Relaxed structures: P42/mnm MgF2(110) on Fm-3m HgF2(111)

4 cells of MgF2(110) on 6 of HgF2(111), with [1-10] along [1-21]; the film is strained by +4.6% and −2.9% in the plane and +0.7% along its normal. The learned potential PET-MAD placed the film on the substrate, for up to three pairs of terminations. DFT then relaxed up to 6 Å on each side of the interface, with the rest of the substrate held and the rest of the film rigid, and the same atoms of each slab alone.

The interface (180 F, 42 Hg and 48 Mg atoms), relaxed in r2SCAN+rVV10:
270
Lattice="0 6.7851 0 -11.7521 0 0 0 0 56" pbc="T T F"
F -7.837 2.269 7.512
F -3.92 2.269 7.512
F -0.002 2.269 7.512
F -9.796 5.662 7.512
F -5.878 5.662 7.512
F -1.961 5.662 7.512
Hg -7.837 0.006 8.27
Hg -3.92 0.006 8.27
Hg -0.002 0.006 8.27
Hg -9.796 3.399 8.27
Hg -5.878 3.399 8.27
Hg -1.961 3.399 8.27
F -9.796 1.136 9.071
F -5.879 1.136 9.071
F -1.961 1.136 9.071
F -7.838 4.528 9.071
F -3.92 4.528 9.071
F -0.003 4.528 9.071
F -7.838 0 10.71
F -3.921 0 10.71
F -0.004 0 10.71
F -9.797 3.393 10.71
F -5.88 3.393 10.71
F -1.962 3.393 10.71
Hg -9.794 1.13 11.479
Hg -5.876 1.13 11.479
Hg -1.959 1.13 11.479
Hg -7.835 4.522 11.479
Hg -3.918 4.522 11.479
Hg 0 4.522 11.479
F -7.835 2.262 12.283
F -3.917 2.262 12.283
F 0 2.262 12.283
F -9.793 5.654 12.283
F -5.876 5.654 12.283
F -1.959 5.654 12.283
F -9.793 1.131 13.882
F -5.876 1.131 13.882
F -1.959 1.131 13.882
F -7.835 4.523 13.882
F -3.917 4.523 13.882
F 0 4.523 13.882
Hg -7.835 2.262 14.682
Hg -3.917 2.262 14.682
Hg 0 2.262 14.682
Hg -9.793 5.654 14.682
Hg -5.876 5.654 14.682
Hg -1.959 5.654 14.682
F -7.835 0 15.482
F -3.917 0 15.482
F 0 0 15.482
F -9.793 3.393 15.482
F -5.876 3.393 15.482
F -1.959 3.393 15.482
F -7.835 2.262 17.081
F -3.917 2.262 17.081
F 0 2.262 17.081
F -9.793 5.654 17.081
F -5.876 5.654 17.081
F -1.959 5.654 17.081
Hg -7.835 0 17.881
Hg -3.917 0 17.881
Hg 0 0 17.881
Hg -9.793 3.393 17.881
Hg -5.876 3.393 17.881
Hg -1.959 3.393 17.881
F -9.793 1.131 18.68
F -5.876 1.131 18.68
F -1.959 1.131 18.68
F -7.835 4.523 18.68
F -3.917 4.523 18.68
F 0 4.523 18.68
F -7.835 0 20.279
F -3.917 0 20.279
F 0 0 20.279
F -9.793 3.393 20.279
F -5.876 3.393 20.279
F -1.959 3.393 20.279
Hg -9.793 1.131 21.079
Hg -5.876 1.131 21.079
Hg -1.959 1.131 21.079
Hg -7.835 4.523 21.079
Hg -3.917 4.523 21.079
Hg 0 4.523 21.079
F -7.835 2.262 21.879
F -3.917 2.262 21.879
F 0 2.262 21.879
F -9.793 5.654 21.879
F -5.876 5.654 21.879
F -1.959 5.654 21.879
F -5.962 1.173 23.444
F -3.901 4.483 23.44
F -0.022 4.485 23.439
F -1.963 1.091 23.496
F -9.721 1.175 23.452
F -7.842 4.631 23.549
Hg -3.925 2.233 24.225
Hg -0.001 2.242 24.225
Hg -7.838 2.321 24.287
Hg -1.959 5.625 24.288
Hg -9.771 5.658 24.285
Hg -5.903 5.655 24.278
F -1.968 3.386 25.031
F -11.566 6.731 24.966
F -4.108 6.726 24.973
F -9.819 3.411 25.066
F -5.852 3.405 25.056
F -7.833 0.149 25.218
F -1.956 6.567 26.401
F -11.743 2.064 26.562
F -3.929 2.063 26.572
F -7.829 2.79 26.728
F -9.545 5.619 26.903
F -6.119 5.62 26.881
F -3.715 4.575 27.021
F -0.205 4.572 27.011
Hg -1.954 3.169 27.374
Hg -5.732 3.363 27.442
Hg -7.814 0.074 27.538
Hg -9.933 3.363 27.454
Hg -11.729 6.705 27.473
Hg -3.933 6.708 27.479
F -5.165 1.347 28.709
F -1.978 1.306 28.665
F -10.568 1.366 28.723
F -7.88 1.613 28.914
F -10.732 4.638 29.383
F -4.979 4.638 29.379
F -1.978 4.653 29.353
F -7.857 4.765 29.367
Mg -1.981 1.286 30.625
F -3.452 2.635 30.646
Mg -3.457 4.673 30.638
Mg -0.502 4.676 30.641
F -3.485 6.743 30.551
F -0.477 6.744 30.558
F -9.302 0 30.723
Mg -10.768 1.337 30.685
Mg -4.949 1.332 30.677
F -0.514 2.639 30.655
Mg -6.409 4.75 30.7
Mg -9.304 4.754 30.704
F -6.418 6.784 30.714
Mg -7.86 1.386 30.801
F -9.342 2.715 30.815
F -6.373 2.71 30.8
F -10.815 4.75 31.981
F -7.855 4.744 32.014
F -4.899 4.748 31.977
F -1.982 4.729 31.954
F -1.982 1.277 32.628
F -10.805 1.296 32.666
F -7.856 1.317 32.722
F -4.909 1.295 32.661
F -3.445 3.361 33.947
F -0.517 3.361 33.948
Mg -1.981 4.709 33.949
Mg -9.336 1.317 33.983
Mg -6.377 1.317 33.982
Mg -3.444 1.311 33.958
Mg -0.518 1.311 33.959
F -9.332 3.369 33.967
F -6.381 3.369 33.966
Mg -10.798 4.713 33.96
Mg -7.856 4.713 33.978
Mg -4.915 4.712 33.958
F -9.33 6.054 33.98
F -6.382 6.054 33.98
F -3.444 6.052 33.969
F -0.518 6.052 33.971
F -10.794 1.319 35.267
F -7.856 1.319 35.267
F -4.918 1.319 35.267
F -1.98 1.319 35.267
F -10.794 4.713 35.946
F -7.856 4.713 35.946
F -4.918 4.713 35.946
F -1.98 4.713 35.946
Mg -10.794 1.32 37.239
Mg -7.856 1.32 37.239
Mg -4.918 1.32 37.239
Mg -1.98 1.32 37.239
F -9.325 2.662 37.239
F -6.387 2.662 37.239
F -3.449 2.662 37.239
F -0.511 2.662 37.239
Mg -9.325 4.712 37.239
Mg -6.388 4.712 37.239
Mg -3.449 4.712 37.239
Mg -0.511 4.712 37.239
F -9.325 6.763 37.239
F -6.387 6.763 37.239
F -3.449 6.763 37.239
F -0.511 6.763 37.239
F -10.794 4.712 38.533
F -7.856 4.712 38.533
F -4.918 4.712 38.533
F -1.98 4.712 38.533
F -10.794 1.32 39.212
F -7.856 1.32 39.212
F -4.918 1.32 39.212
F -1.98 1.32 39.212
Mg -9.325 1.32 40.505
Mg -6.388 1.32 40.505
Mg -3.449 1.32 40.505
Mg -0.511 1.32 40.505
F -9.325 3.37 40.505
F -6.387 3.37 40.505
F -3.449 3.37 40.505
F -0.511 3.37 40.505
Mg -10.794 4.713 40.505
Mg -7.856 4.713 40.505
Mg -4.918 4.713 40.505
Mg -1.98 4.713 40.505
F -9.325 6.055 40.505
F -6.387 6.055 40.505
F -3.449 6.055 40.505
F -0.511 6.055 40.505
F -10.794 1.319 41.799
F -7.856 1.319 41.799
F -4.918 1.319 41.799
F -1.98 1.319 41.799
F -10.794 4.713 42.477
F -7.856 4.713 42.477
F -4.918 4.713 42.477
F -1.98 4.713 42.477
Mg -9.326 4.715 43.746
Mg -6.388 4.715 43.746
Mg -3.45 4.715 43.746
Mg -0.511 4.715 43.746
Mg -10.795 1.321 43.82
Mg -7.856 1.321 43.82
Mg -4.918 1.321 43.82
Mg -1.98 1.321 43.82
F -9.325 2.671 43.788
F -6.387 2.671 43.788
F -3.449 2.671 43.788
F -0.511 2.671 43.788
F -9.325 6.757 43.786
F -6.387 6.757 43.786
F -3.449 6.757 43.786
F -0.511 6.757 43.786
F -10.795 4.716 45.054
F -7.857 4.716 45.054
F -4.919 4.716 45.054
F -1.981 4.716 45.054
F -10.796 1.319 45.802
F -7.858 1.319 45.802
F -4.92 1.319 45.802
F -1.982 1.319 45.802
Mg -10.793 4.714 46.972
Mg -7.856 4.714 46.972
Mg -4.918 4.714 46.972
Mg -1.979 4.714 46.972
Mg -9.327 1.321 47.206
Mg -6.389 1.321 47.206
Mg -3.451 1.321 47.206
Mg -0.513 1.321 47.206
F -9.325 3.442 47.179
F -6.387 3.442 47.179
F -3.449 3.442 47.179
F -0.511 3.442 47.179
F -9.324 5.984 47.18
F -6.386 5.984 47.18
F -3.448 5.984 47.18
F -0.51 5.984 47.18
F -10.797 1.327 48.382
F -7.859 1.327 48.382
F -4.921 1.327 48.382
F -1.983 1.327 48.382

The strained slab of P42/mnm MgF2(110) alone (96 F and 48 Mg atoms), relaxed in r2SCAN+rVV10:
144
Lattice="0 6.7851 0 -11.7521 0 0 0 0 33.6" pbc="T T F"
F -10.792 4.738 7.297
F -7.854 4.738 7.297
F -4.916 4.738 7.297
F -1.978 4.738 7.297
F -9.323 0.074 8.503
F -6.385 0.074 8.503
F -3.447 0.074 8.503
F -0.509 0.074 8.503
F -9.323 2.616 8.501
F -6.385 2.616 8.501
F -3.447 2.616 8.501
F -0.509 2.616 8.501
Mg -9.323 4.737 8.457
Mg -6.385 4.737 8.457
Mg -3.447 4.737 8.457
Mg -0.509 4.737 8.457
Mg -10.792 1.345 8.695
Mg -7.854 1.345 8.695
Mg -4.916 1.345 8.695
Mg -1.978 1.345 8.695
F -10.792 4.737 9.873
F -7.854 4.737 9.873
F -4.916 4.737 9.873
F -1.978 4.737 9.873
F -10.792 1.345 10.618
F -7.854 1.345 10.617
F -4.916 1.345 10.618
F -1.978 1.345 10.618
Mg -9.323 1.344 11.922
Mg -6.385 1.344 11.922
Mg -3.447 1.344 11.922
Mg -0.509 1.344 11.922
F -9.323 3.386 11.887
F -6.385 3.386 11.887
F -3.447 3.386 11.887
F -0.509 3.386 11.887
Mg -10.792 4.736 11.85
Mg -7.854 4.736 11.85
Mg -4.916 4.736 11.85
Mg -1.978 4.736 11.85
F -9.323 6.087 11.886
F -6.385 6.087 11.886
F -3.447 6.087 11.886
F -0.509 6.087 11.886
F -10.792 1.343 13.193
F -7.854 1.343 13.193
F -4.916 1.343 13.193
F -1.978 1.343 13.193
F -10.791 4.736 13.872
F -7.854 4.736 13.872
F -4.915 4.736 13.872
F -1.978 4.736 13.872
F -9.322 0.001 15.166
F -6.385 0.001 15.166
F -3.446 0.001 15.166
F -0.508 0.001 15.166
Mg -10.791 1.344 15.166
Mg -7.854 1.344 15.166
Mg -4.915 1.344 15.166
Mg -1.977 1.344 15.166
F -9.322 2.686 15.165
F -6.385 2.686 15.165
F -3.446 2.686 15.165
F -0.508 2.686 15.165
Mg -9.323 4.736 15.166
Mg -6.385 4.736 15.166
Mg -3.446 4.736 15.166
Mg -0.508 4.736 15.166
F -10.792 4.736 16.459
F -7.854 4.736 16.459
F -4.916 4.736 16.459
F -1.978 4.736 16.459
F -10.791 1.344 17.138
F -7.854 1.344 17.138
F -4.915 1.344 17.138
F -1.978 1.344 17.138
Mg -9.323 1.343 18.432
Mg -6.385 1.343 18.432
Mg -3.446 1.343 18.432
Mg -0.508 1.343 18.432
F -9.322 3.394 18.431
F -6.385 3.394 18.431
F -3.446 3.394 18.431
F -0.508 3.394 18.431
Mg -10.791 4.736 18.431
Mg -7.854 4.736 18.431
Mg -4.915 4.736 18.431
Mg -1.977 4.736 18.431
F -9.322 6.078 18.431
F -6.385 6.078 18.431
F -3.446 6.078 18.431
F -0.508 6.078 18.431
F -10.792 1.343 19.725
F -7.854 1.343 19.725
F -4.916 1.343 19.725
F -1.978 1.343 19.725
F -10.791 4.736 20.404
F -7.854 4.736 20.404
F -4.915 4.736 20.404
F -1.978 4.736 20.404
Mg -10.792 1.345 21.747
Mg -7.854 1.345 21.747
Mg -4.916 1.345 21.747
Mg -1.978 1.345 21.747
F -9.322 2.695 21.715
F -6.384 2.695 21.715
F -3.446 2.695 21.715
F -0.508 2.695 21.715
Mg -9.323 4.739 21.673
Mg -6.385 4.739 21.673
Mg -3.447 4.739 21.673
Mg -0.509 4.739 21.673
F -9.322 6.781 21.712
F -6.384 6.781 21.712
F -3.446 6.781 21.712
F -0.508 6.781 21.712
F -10.792 4.74 22.98
F -7.854 4.74 22.98
F -4.916 4.74 22.98
F -1.978 4.74 22.98
F -10.793 1.343 23.729
F -7.855 1.343 23.729
F -4.917 1.343 23.729
F -1.979 1.343 23.729
Mg -10.791 4.738 24.898
Mg -7.853 4.738 24.898
Mg -4.915 4.738 24.898
Mg -1.976 4.738 24.898
Mg -9.324 1.344 25.132
Mg -6.386 1.344 25.132
Mg -3.448 1.344 25.132
Mg -0.51 1.344 25.132
F -9.322 3.466 25.106
F -6.384 3.466 25.106
F -3.446 3.466 25.106
F -0.508 3.466 25.106
F -9.322 6.008 25.106
F -6.383 6.008 25.106
F -3.445 6.008 25.106
F -0.507 6.008 25.106
F -10.794 1.351 26.308
F -7.856 1.351 26.308
F -4.918 1.351 26.308
F -1.98 1.351 26.308
